Relaxed structures: ScSi on amorphous Al2O3

The learned potential PET-MAD made the oxide and the electrode by melting and quenching. DFT then relaxed the atoms toward forces of 0.1 eV/Å.

A periodic stack of oxide and electrode (Al58O87Sc31Si31), relaxed in r2SCAN:
207
Lattice="10.5 0 0 0 10.5 0 0 0 26.962" pbc="T T T"
Al 7.204 4.28 -0.002
O 7.782 8.485 0.184
Al 10.147 3.37 0.546
O 2.171 5.977 0.598
O 7.186 5.844 0.834
Al 0.521 6.403 0.797
O 1.42 3.211 1.131
O 6.749 3.096 1.2
O 4.396 4.628 1.224
O 4.529 1.713 1.297
O 9.36 1.94 1.359
O 6.907 0.222 1.466
O 10.137 4.972 1.461
O 2.812 9.578 1.451
Al 5.121 10.341 1.542
Al 10.253 0.393 1.666
Al 7.671 1.735 1.829
Al 7.54 9.053 1.873
Al 5.146 3.209 2.01
Al 3.106 5.577 1.997
O 0.561 7.729 2.049
O 5.753 8.611 2.002
O 1.205 1.025 2.36
Al 2.129 8.364 2.537
O 9.232 9.681 2.506
Al 7.328 5.96 2.605
O 3.397 7.184 2.766
O 8.069 7.545 2.797
Al 1.654 2.875 2.885
Al 2.741 0.366 3.051
O 8.137 4.507 3.246
Al 9.879 4.704 3.212
O 4.544 0.047 3.276
O 2.456 4.623 3.345
Al 5.041 7.639 3.318
Al 9.722 7.933 3.326
O 5.804 6.052 3.432
O 7.626 1.754 3.564
O 5.594 3.427 3.673
O 2.78 1.956 3.904
O 0.207 3.287 3.861
O 10.074 6.228 3.914
O 1.928 9.481 3.931
Al 7.383 3.379 4.44
Al 5.172 4.774 4.824
O 5.33 8.531 4.83
Al 5.319 10.323 4.905
Al 8.343 0.963 4.975
O 10.175 8.334 5.042
O 10.122 0.628 5.065
Al 2.639 5.186 5.153
O 4.11 6.211 5.269
Al 0.716 9.709 5.289
Al 10.473 2.4 5.456
Al 3.114 2.208 5.632
O 8.71 2.654 5.55
O 3.756 3.838 5.638
O 6.915 0.227 5.705
O 6.678 4.457 5.663
Al 10.265 6.558 5.679
O 4.001 0.617 5.855
O 1.294 5.813 5.932
Al 5.008 7.42 6.244
O 1.483 2.503 6.361
O 8.925 6.004 6.536
O 1.556 9.797 6.791
Al 7.409 5.392 7.037
Al 3.281 10.049 7.144
O 6.177 6.628 7.192
O 4.155 8.542 7.243
Sc 7.337 0.521 7.988
Sc 1.544 2.941 8.623
Si 7.519 3.1 8.587
Sc 1.103 9.778 8.961
Si 3.37 0.959 9.082
Si 9.578 1.853 9.134
Si 1.763 6.976 9.201
Sc 4.238 8.03 9.304
Sc 5.087 3.244 9.738
Si 5.501 0.218 9.842
Si 0.416 5.073 9.895
Si 9.155 10.248 10.347
Sc 7.121 8.456 10.412
Sc 8.219 4.855 10.451
Sc 10.095 7.524 10.784
Si 5.706 6.129 10.935
Si 2.86 2.861 11.247
Si 2.311 8.166 11.19
Sc 7.507 1.772 11.273
Sc 2.734 5.508 11.568
Sc 3.134 0.167 11.734
Sc 0.222 2.297 11.695
Si 0.595 9.822 11.74
Si 5.958 10.122 12.129
Si 4.935 2.058 12.191
Si 10.473 5.26 12.31
Si 8.622 3.766 12.947
Sc 4.697 7.799 12.96
Sc 5.788 4.35 13.147
Sc 8.03 6.563 13.077
Sc 8.676 9.717 13.169
Sc 1.292 7.714 13.672
Si 0.784 0.599 13.85
Sc 2.725 2.768 14.048
Si 3.539 5.729 14.32
Sc 5.47 0.626 14.464
Si 2.915 10.137 14.462
Si 6.699 8.411 14.812
Sc 10.287 4.995 15.125
Si 9.378 7.74 15.19
Sc 8.069 2.782 15.423
Si 5.239 3.082 15.67
Si 0.397 2.098 15.923
Sc 5.887 5.735 16.038
Sc 3.912 8.235 16.056
Sc 0.747 9.623 16.165
Sc 8.253 10.002 16.48
Si 1.277 6.784 16.588
Sc 3.449 1.135 16.867
Si 6.446 1.388 16.978
Si 6.647 8.039 17.22
Si 4.071 3.785 17.617
Si 3.37 6.037 17.59
Si 8.897 4.557 17.702
Si 5.369 9.928 17.838
Sc 1.312 4.055 17.913
Si 1.129 1.168 18.098
Sc 9.331 7.317 18.054
Sc 9.051 1.905 18.666
Sc 2.157 8.389 18.707
Si 10.17 9.928 18.699
Sc 6.483 3.5 18.8
O 7.257 1.943 19.797
O 1.954 4.154 19.949
Al 2.878 5.704 19.994
O 3.744 8.333 20.002
Al 5.39 9.03 20.224
Al 8.936 4.493 20.26
O 9.299 7.548 20.348
O 7.139 4.678 20.514
O 9.528 2.844 20.586
O 6.337 7.411 20.646
O 7.019 9.802 20.666
O 1.783 7.004 20.765
Al 7.852 8.294 20.963
Al 7.297 0.936 21.185
Al 2.192 2.989 21.214
O 4.206 5.439 21.227
Al 5.966 5.783 21.183
Al 0.128 7.011 21.393
O 10.011 5.333 21.537
O 1.192 1.567 21.68
O 3.509 1.931 21.687
Al 3.278 8.189 21.694
Al 10.004 1.854 21.928
O 4.79 9.299 21.959
O 8.82 0.561 22.187
O 2.154 9.379 22.334
O 6.346 1.63 22.534
O 2.047 4.288 22.596
Al 2.377 0.618 22.668
O 8.014 8.301 22.75
Al 4.712 2.1 22.908
Al 0.334 4.589 22.909
Al 3.538 5.222 23.05
O 6.359 5.837 22.984
O 3.363 7.07 23.077
O 0.329 7.451 23.202
O 10.202 2.989 23.258
O 4.766 3.8 23.331
Al 5.258 9.852 23.552
Al 8.573 9.921 23.629
Al 6.821 7.388 23.692
O 3.982 0.651 23.774
Al 1.332 8.872 23.843
O 1.006 0.153 24.026
O 7.729 3.356 24.02
Al 6.295 4.353 24.025
O 6.903 10.282 24.076
Al 7.26 1.574 24.294
O 5.385 8.226 24.311
O 10.045 5.194 24.388
Al 9.652 6.925 24.646
O 9.543 8.884 24.742
O 8.976 1.044 24.79
Al 9.367 3.491 24.76
O 3.481 5.54 24.873
Al 3.891 7.317 24.886
O 7.771 6.843 25.084
O 2.555 8.603 25.283
O 6.019 1.96 25.417
Al 0.185 0.827 25.466
O 5.996 4.636 25.749
O 0.36 2.674 25.868
O 3.615 3.107 26.132
O 2.013 0.828 26.32
Al 4.287 4.969 26.342
Al 4.694 1.642 26.416
O 8.782 3.833 26.43
O 4.921 6.878 26.423
O 10.214 7.186 26.404
Al 9.385 8.781 26.493
Al 2.045 2.553 26.595
Al 6.7 7.112 26.598
Al 2.892 9.828 26.613
O 4.584 10.334 26.687
O 10.252 10.242 26.947

A periodic stack of oxide and electrode (Al58O87Sc31Si31), relaxed in r2SCAN:
207
Lattice="10.5 0 0 0 10.5 0 0 0 27.0555" pbc="T T T"
Al 2.911 6.292 0.097
O 6.341 3.756 0.344
O 9.094 4.601 0.277
Al 0.475 0.912 0.521
O 4.112 1.702 0.542
Al 5.861 2.09 0.517
O 3.646 4.562 0.501
O 6.335 6.214 0.535
Al 3.59 10.464 0.738
O 1.14 6.245 0.826
O 1.788 10.23 0.82
Al 2.951 3.006 0.854
Al 1.082 8.185 0.97
Al 5.735 7.855 1.113
Al 7.498 4.997 1.191
O 9.765 8.471 1.154
Al 10.274 5.35 1.418
O 4.014 7.223 1.359
O 5.013 9.706 1.532
O 10.341 1.553 2.089
O 8.812 6.231 2.148
O 6.298 1.645 2.178
O 8.047 10.052 2.409
Al 8.543 8.204 2.512
O 2.644 2.802 2.588
Al 6.28 10.369 2.605
O 0.477 4.324 2.667
O 6.709 7.94 2.656
O 1.646 8.148 2.665
O 7.465 4.344 2.885
Al 3.213 7.246 2.967
Al 0.904 2.634 3.076
Al 9.13 0.725 3.194
O 2.886 5.562 3.258
Al 6.689 2.862 3.411
Al 3.468 3.962 3.743
Al 8.396 5.693 3.897
O 8.097 1.935 4.129
O 9.183 7.72 4.114
O 10.095 10.104 4.097
O 5.109 3.314 4.247
Al 1.156 5.335 4.174
Al 0.595 8.548 4.184
O 5.84 10.026 4.225
O 4.252 7.89 4.308
Al 6.125 7.973 4.404
O 0.835 1.879 4.647
O 9.899 5.095 4.74
O 6.871 6.266 4.801
O 1.274 6.983 4.879
O 2.163 4.062 4.984
O 1.847 9.655 4.955
Al 3.307 8.891 5.51
Al 0.429 0.283 5.59
O 7.134 8.771 5.81
Al 8.742 7.992 5.924
Al 8.14 2.16 5.96
Al 1.717 2.657 6.017
Al 6.065 10.283 5.982
Al 5.087 2.927 6.084
O 6.39 1.603 6.218
O 3.493 2.196 6.254
O 10.344 8.675 6.319
O 9.424 1.082 6.431
O 8.178 3.903 6.412
O 4.37 9.942 6.437
Al 9.766 4.928 6.543
Al 7.002 5.499 6.58
O 8.616 6.381 6.643
Al 1.119 7.429 6.645
O 5.511 4.467 6.814
O 2.763 7.961 6.917
O 1.447 0.988 6.989
O 0.45 3.492 7.06
O 0.552 5.968 7.355
Al 3.221 0.863 7.566
Sc 10.315 1.793 8.245
Sc 4.096 8.541 8.435
Sc 1.454 4.672 8.633
Sc 4.754 5.213 8.733
Si 6.581 7.03 8.807
Si 6.674 9.34 9.212
Sc 5.511 1.186 9.326
Si 3.542 2.981 9.381
Si 8.21 0.669 9.701
Si 1.596 2.206 10.211
Si 2.733 6.886 10.187
Si 10.438 3.862 10.629
Sc 7.843 3.29 10.692
Si 9.531 9.363 10.735
Sc 1.761 9.608 10.692
Si 4.797 9.668 10.897
Si 5.219 3.607 10.954
Sc 9.592 6.557 11.143
Sc 5.936 6.761 11.455
Sc 2.681 4.59 11.696
Sc 10.102 1.345 11.77
Sc 3.682 1.441 11.968
Sc 6.969 0.382 12.179
Si 1.45 6.928 12.435
Si 8.181 8.4 12.48
Si 7.868 4.975 12.758
Sc 3.533 8.758 13.072
Si 1.558 0.311 13.244
Si 8.229 2.699 13.486
Si 1.848 2.769 13.619
Sc 10.379 4.662 13.718
Sc 5.555 3.769 13.777
Si 4.861 6.524 13.877
Si 5.154 0.574 14.092
Sc 0.204 8.598 14.242
Si 8.048 9.545 14.553
Sc 7.591 6.584 14.825
Sc 10.113 1.37 14.999
Sc 2.398 6.19 15.015
Sc 2.98 1.014 15.458
Sc 5.461 8.731 15.64
Si 2.735 8.802 15.579
Si 1.375 3.509 15.905
Sc 6.772 1.405 16.04
Si 10.024 6.399 16.008
Si 4.902 5.927 16.195
Si 6.574 4.304 16.266
Si 0.804 10.287 16.904
Sc 9.135 3.94 16.974
Si 1.124 7.888 17.037
Sc 8.797 8.967 17.003
Si 9.14 1.244 17.51
Si 4.508 1.249 17.744
Sc 6.821 6.658 18.047
Sc 1.618 5.382 18.111
Sc 3.224 9.42 18.068
Si 6.1 9.769 18.071
Sc 1.725 2.093 18.217
Si 9.545 6.412 18.473
Sc 5.443 3.545 18.736
Al 10.373 0.491 19.518
Si 8.219 4.635 19.497
Sc 7.381 1.096 19.754
O 0.725 2.017 20.047
O 3.537 8.759 19.982
O 1.943 5.207 20.143
O 4.608 4.903 20.207
O 6.335 7.257 20.246
Al 5.32 8.801 20.165
O 0.623 9.545 20.275
O 8.936 0.004 20.448
O 6.017 2.532 20.387
Al 6.19 5.455 20.668
Al 0.511 6.181 20.762
Al 2.126 9.07 20.959
Al 3.258 4.665 21.323
O 9.627 7.265 21.293
Al 7.848 7.143 21.407
Al 9.611 9.124 21.362
Al 0.639 3.009 21.528
O 1.717 7.455 21.534
O 5.423 9.474 21.767
O 2.381 3.188 21.901
O 7.207 1.014 22.005
O 0.205 4.786 22.063
Al 5.917 2.371 22.16
O 7.949 8.714 22.166
O 6.891 5.891 22.308
O 2.503 10.245 22.256
O 10.259 1.847 22.63
O 4.741 3.758 22.671
O 3.308 5.738 22.855
O 10.397 9.55 22.882
Al 6.946 9.955 22.87
O 4.6 1.282 22.961
O 7.367 3.181 23.024
Al 4.245 9.981 22.976
Al 8.519 1.794 23.12
Al 2.397 7.182 23.106
Al 3.388 2.526 23.228
Al 1.083 0.348 23.29
Al 7.227 4.803 23.661
Al 10.496 5.399 23.697
O 3.373 8.46 23.845
O 0.824 6.958 23.976
O 1.955 1.677 24.086
O 8.153 0.336 24.154
Al 4.272 4.947 24.16
O 5.738 9.714 24.17
Al 0.005 8.558 24.342
O 8.824 5.231 24.353
O 3.305 3.566 24.77
O 5.949 4.865 24.878
O 1.236 9.776 24.872
O 0.548 4.269 25.018
O 8.872 2.575 25.186
Al 1.723 2.967 25.247
O 9.269 8.207 25.429
Al 2.731 9.014 25.399
Al 8.263 1.081 25.723
Al 9.371 4.132 25.665
O 3.969 6.065 25.685
Al 5.84 9.898 25.874
O 4.065 9.882 26.176
O 6.591 0.986 26.393
Al 5.289 5.091 26.6
O 2.176 7.918 26.616
O 9.425 0.267 26.8
Al 8.752 9.01 26.816
O 6.892 8.832 26.92
O 1.48 2.397 26.956

A periodic stack of oxide and electrode (Al58O87Sc31Si31), relaxed in r2SCAN:
207
Lattice="10.5 0 0 0 10.5 0 0 0 27.4797" pbc="T T T"
O 4.303 5.358 0.148
O 10.405 7.397 0.156
O 5.085 2.412 0.315
Al 6.043 8.583 0.322
O 2.971 0.205 0.388
Al 1.203 3.233 0.41
O 7.191 4.122 0.417
O 6.162 10.287 0.471
O 0.69 1.499 0.655
Al 5.498 4.139 0.692
O 7.74 8.102 0.767
Al 2.688 5.335 0.894
O 4.697 7.978 1.242
Al 6.169 1.284 1.264
O 1.254 9.232 1.255
Al 8.438 3.456 1.394
O 10.199 3.897 1.421
O 2.611 3.635 1.597
O 7.931 1.698 1.683
Al 1.5 0.399 1.84
Al 0.638 7.712 1.932
O 1.783 6.312 2.026
O 5.288 4.105 2.498
O 9.577 6.869 2.511
Al 8.028 7.705 2.476
O 5.212 1.474 2.759
Al 3.735 2.805 2.757
Al 9.963 5.12 2.83
Al 8.709 0.576 2.869
O 2.765 1.063 2.865
O 8.281 4.45 2.89
O 6.561 6.776 2.884
Al 4.92 7.575 2.913
O 10.496 0.539 3.03
O 8.104 9.367 3.174
Al 6.636 5.012 3.285
Al 4.196 0.263 3.538
O 3.914 6.364 3.695
Al 2.074 6.41 3.818
O 1.173 8.011 3.762
O 4.771 9.111 3.861
O 0.646 5.271 4.14
O 3.177 3.177 4.428
O 8.479 1.234 4.475
Al 10.433 0.78 4.855
O 6.81 4.995 5.008
Al 8.134 9.149 5.01
O 4.245 0.744 5.218
O 8.118 7.473 5.233
Al 0.716 8.74 5.311
O 9.723 9.714 5.422
O 0.291 2.357 5.529
O 1.543 10.332 5.455
Al 4.112 6.112 5.555
O 2.381 6.309 5.593
Al 4.296 2.529 5.726
Al 1.86 3.138 5.72
Al 5.185 9.109 5.714
O 6.79 10.059 5.768
Al 7.408 1.327 5.88
O 5.221 7.377 5.949
O 6.054 2.481 6.03
Al 0.646 5.819 6.016
O 9.427 5.106 6.145
Al 7.926 5.993 6.057
O 4.454 4.464 6.236
Al 6.153 4.208 6.426
Al 2.897 0.342 6.453
O 0.477 7.572 6.614
O 2.891 2.102 6.763
O 1.168 4.312 6.781
Al 9.916 3.482 6.852
O 3.932 9.49 6.949
O 8.524 2.186 6.971
O 7.043 5.249 7.486
Sc 0.586 8.335 8.57
Sc 4.056 9.253 8.916
Sc 8.495 1.797 8.989
Si 9.988 4.071 9.354
Sc 7.375 4.959 9.468
Si 6.32 0.202 9.575
Si 9.613 6.437 9.684
Sc 7.79 8.458 9.893
Si 9.86 10.274 10.164
Sc 1.607 5.632 10.258
Si 6.561 2.611 10.649
Sc 2.01 0.404 10.776
Si 2.296 8.217 10.782
Si 4.519 1.218 10.91
Si 6.167 6.649 11.095
Si 3.871 6.676 11.477
Sc 4.245 4.08 11.597
Sc 5.043 9.13 11.678
Sc 9.519 3.191 11.849
Sc 7.715 0.377 12.022
Sc 10.225 8.208 12.051
Si 10.382 0.617 12.335
Si 1.394 4.458 12.568
Si 7.401 8.168 12.713
Si 3.76 0.288 13.25
Sc 5.714 2.313 13.373
Si 7.853 4.853 13.514
Si 1.529 9.872 13.462
Sc 1.994 2.204 13.742
Sc 5.57 6.358 13.845
Sc 2.444 6.634 13.842
Si 8.279 2.62 14.158
Si 4.12 4.176 14.42
Sc 5.76 9.516 14.607
Si 0.434 8.231 14.844
Sc 9.682 0.459 14.931
Sc 10.241 4.369 14.853
Sc 8.444 7.245 15.255
Si 6.935 1.235 15.514
Si 3.801 7.894 15.871
Si 2.181 4.291 15.983
Sc 7.008 4.099 16.077
Sc 2.224 10.128 16.175
Si 1.11 2.184 16.327
Sc 4.231 2.218 16.37
Si 6.129 7.454 16.688
Sc 4.307 5.514 16.845
Si 10.089 9.13 16.945
Si 4.874 10.074 17.036
Si 9.175 5.353 17.087
Sc 1.263 6.808 17.129
Sc 7.479 9.777 17.367
Si 6.892 1.911 17.87
Si 1.845 1.291 18.441
Sc 9.609 2.871 18.356
Si 5.428 3.732 18.446
Sc 3.969 8.101 18.61
Si 1.33 9.394 18.641
Sc 2.401 3.904 18.864
Sc 7.149 5.879 18.857
Si 10.238 5.434 19.109
Sc 4.649 0.984 19.208
Al 2.121 6.628 20.068
Al 7.107 3.294 20.318
O 8.785 2.628 20.356
O 2.339 4.921 20.611
O 3.538 7.762 20.618
O 5.184 10.127 20.815
O 7.236 5.066 20.886
Al 9.668 6.888 21.056
O 0.916 7.496 21.165
Al 1.086 9.385 21.176
O 5.857 2.397 21.355
O 8.78 8.337 21.384
O 10.351 0.199 21.547
Al 9.857 1.975 21.581
O 2.642 10.327 21.631
O 1.019 2.685 21.668
Al 3.994 9.11 21.653
Al 6.093 0.697 21.873
O 7.741 0.502 22.118
Al 2.264 1.482 22.208
O 3.4 2.881 22.198
Al 2.064 4.179 22.203
Al 8.936 9.812 22.229
Al 6.777 5.366 22.55
O 4.98 5.304 22.564
Al 5.026 3.459 22.675
O 9.859 6.217 22.731
O 2.337 5.994 22.854
Al 0.931 7.018 23.147
O 9.518 2.507 23.25
O 1.15 8.784 23.154
O 6.851 3.727 23.258
O 4.386 8.293 23.265
O 5.179 0.539 23.388
Al 3.924 6.475 23.395
O 7.295 6.554 23.696
O 1.46 1.066 23.77
O 9.382 10.008 24.019
O 1.72 3.802 24.066
Al 0.496 2.523 24.284
Al 8.2 3.144 24.257
Al 0.695 10.024 24.257
Al 9.201 6.13 24.429
O 4.617 3.181 24.486
Al 5.552 1.709 24.724
Al 4.803 9.647 24.69
O 0.465 6.642 24.892
O 6.672 9.372 24.884
O 7.331 1.665 24.998
O 8.926 4.523 24.976
Al 6.962 7.61 25.035
Al 8.079 0.009 25.137
O 3.76 5.786 25.075
Al 3.119 3.983 25.198
O 8.602 7.468 25.59
O 4.604 0.678 25.719
O 10.245 1.976 25.745
O 3.816 8.735 25.883
O 1.101 9.873 25.994
O 5.889 7.357 26.397
O 2.655 2.789 26.487
Al 0.949 6.491 26.542
Al 4.135 6.918 26.487
O 9.011 10.091 26.681
Al 0.022 0.617 26.759
Al 3.745 1.48 27.004
O 1.44 4.892 27.115
O 2.452 7.248 27.128
Al 9.033 8.293 27.063
Al 2.446 9.165 27.111

A periodic stack of oxide and electrode (Al58O87Sc31Si31), relaxed in r2SCAN:
207
Lattice="10.5 0 0 0 10.5 0 0 0 27.2497" pbc="T T T"
O 7.805 9.711 0.002
O 4.469 2.772 0.143
Al 3.646 1.2 0.221
O 5.539 7.465 0.401
Al 9.197 5.427 0.638
Al 9.698 9.702 0.559
O 4.868 10.304 0.555
Al 2.105 5.604 0.712
Al 4.096 8.601 0.736
O 1.099 9.622 0.69
Al 6.047 3.168 0.777
O 8.631 3.677 0.818
O 9.758 0.895 0.982
O 6.978 1.693 1.017
Al 6.576 10.458 0.998
O 0.374 5.29 1.153
O 2.716 7.18 1.236
O 8.087 6.553 1.371
Al 1.146 0.862 1.46
Al 6.348 6.353 1.589
O 5.609 4.714 1.709
Al 8.741 2.115 1.785
O 9.527 8.671 1.952
O 3.013 1.232 2.058
O 2.493 4.569 2.203
O 0.365 2.494 2.478
O 6.817 9.496 2.526
Al 0.746 4.23 2.628
O 4.041 8.856 2.563
Al 4.15 4.647 2.823
Al 8.056 8.068 2.763
Al 2.971 7.504 2.926
O 0.745 0.011 3.233
O 6.634 7.031 3.233
O 8.05 2.005 3.35
Al 0.109 8.857 3.341
O 4.161 6.29 3.466
Al 3.734 1.813 3.573
Al 5.347 9.52 3.596
O 1.467 7.737 3.821
O 4.581 3.381 3.932
O 5.189 0.765 3.956
Al 0.668 1.592 4.02
O 10.374 4.71 4.014
O 9.14 8.168 4.237
Al 6.93 1.377 4.503
O 2.235 2.343 4.479
Al 5.5 6.773 4.548
O 5.1 8.435 5.012
O 7.586 10.493 5.328
O 10.203 1.484 5.424
O 2.467 5.493 5.375
Al 1.556 6.946 5.503
O 5.943 5.436 5.556
Al 2.393 3.786 5.669
Al 10.04 4.813 5.72
O 6.717 2.502 5.854
Al 5.399 3.712 5.944
Al 9.168 7.859 5.984
Al 9.015 0.398 6.144
O 10.41 6.566 6.061
O 0.762 3.689 6.412
O 2.087 8.391 6.399
O 3.808 3.146 6.521
O 9.912 9.396 6.511
O 8.535 4.52 6.635
O 7.75 7.342 6.848
Sc 4.081 8.714 6.835
O 1.602 0.701 7.055
Al 0.403 2.085 7.111
Al 7.068 5.674 7.051
Al 1.043 9.522 7.334
Al 7.75 3.009 7.417
O 9.085 1.614 7.552
O 6.246 4.076 7.585
Sc 3.269 1.66 7.965
Si 4.588 6.803 8.55
Sc 6.94 8.043 8.803
Si 4.574 9.907 9.113
Si 1.355 2.836 9.54
Sc 5.702 4.64 9.481
Si 0.609 8.97 9.644
Sc 2.416 5.493 9.662
Sc 9.722 1.11 9.775
Si 2.842 8.224 9.957
Si 7.885 3.192 10.271
Si 3.662 2.955 10.351
Si 8.008 6.023 10.632
Si 10.437 6.852 10.727
Si 7.915 9.939 10.767
Sc 2.671 0.339 10.929
Sc 5.783 1.168 10.896
Sc 10.196 4.189 11.448
Sc 4.982 7.576 11.376
Si 3.994 4.925 11.785
Sc 10.37 9.502 12.124
Si 0.774 1.686 12.431
Sc 8.572 1.628 12.64
Sc 6.53 4.412 12.576
Sc 1.969 6.589 12.662
Sc 3.409 2.598 13.074
Si 4.309 10.484 13.244
Sc 6.863 9.561 13.287
Sc 9.195 6.758 13.424
Si 6.041 1.758 13.7
Si 5.739 7.01 13.892
Si 8.647 3.979 14.108
Sc 0.698 3.697 14.428
Si 0.969 8.465 14.39
Si 9.198 9.591 14.502
Si 7.21 5.615 15.073
Sc 1.326 0.512 15.191
Si 0.817 6.338 15.282
Sc 3.607 8.3 15.266
Sc 8.196 1.426 15.724
Si 2.951 2.74 15.683
Sc 4.919 0.624 15.931
Sc 5.505 3.711 15.91
Sc 7.209 8.257 15.93
Sc 9.28 5.074 16.793
Sc 2.329 5.058 16.942
Si 9.658 9.904 16.925
Si 0.761 2.76 17.014
Si 2.938 10.27 17.624
Si 8.968 7.851 17.722
Si 5.199 8.855 17.705
Sc 1.162 8.12 17.773
Si 6.316 1.916 17.878
Si 3.763 7.028 17.906
Si 8.625 2.352 18.166
Si 4.757 4.869 18.261
Sc 3.458 2.444 18.388
Sc 6.886 6.359 18.702
Sc 7.72 10.304 18.771
Sc 0.624 0.762 18.936
O 8.731 5.376 18.942
Si 4.984 0.216 19.233
Al 9.626 3.962 19.726
Al 9.786 6.764 19.729
O 0.645 7.977 19.881
O 2.913 3.273 20.242
O 0.268 5.257 20.309
O 0.206 2.339 20.428
Al 4.301 4.377 20.622
O 8.648 0.157 20.722
O 6.668 5.891 20.7
O 1.999 0.553 20.922
Al 9.123 1.842 21.115
O 8.441 3.539 21.15
O 8.734 7.503 21.054
Al 1.929 2.276 21.331
Al 3.512 10.206 21.316
O 2.883 8.531 21.446
Al 1.534 5.213 21.524
O 3.322 5.606 21.534
Al 1.151 8.279 21.498
Al 8.867 9.178 21.633
Al 7.111 4.525 21.74
O 5.525 3.7 21.879
Al 7.119 7.104 21.935
O 1.248 3.655 22.423
O 1.179 6.733 22.411
Al 3.644 7.2 22.367
O 5.382 7.54 22.37
O 10.477 9.3 22.416
O 3.321 2.249 22.633
O 7.395 8.885 22.576
O 9.445 1.83 22.879
O 4.318 10.096 22.989
O 7.564 5.722 23.09
Al 5.036 2.486 23.185
Al 5.763 9.098 23.17
O 6.524 1.619 23.581
Al 10.29 3.168 23.814
Al 2.59 3.469 23.808
O 10.032 4.92 23.996
O 3.263 7.737 24.049
Al 8.168 1.351 24.052
Al 0.762 6.24 24.139
O 2.291 5.199 24.192
O 9.853 7.444 24.164
Al 10.268 9.21 24.204
Al 8.652 6.128 24.503
O 8.712 10.174 24.518
O 1.269 2.456 24.608
O 4.266 3.388 24.559
Al 3.753 9.447 24.817
O 5.527 8.922 24.957
O 1.264 9.879 24.965
O 8.855 2.625 25.118
Al 3.106 6.37 25.308
O 4.906 5.984 25.368
O 7.528 7.385 25.374
Al 1.825 1.041 25.488
O 3.531 0.603 25.554
O 1.391 6.921 25.819
Al 5.834 7.365 25.821
Al 8.223 8.948 25.755
Al 4.638 4.215 26.062
O 8.828 5.32 26.16
Al 8.174 3.691 26.289
O 9.931 8.778 26.286
O 3.234 8.615 26.421
O 6.446 3.928 26.457
Al 1.366 8.636 26.46
O 3.136 5.061 26.697
O 1.84 1.508 27.172
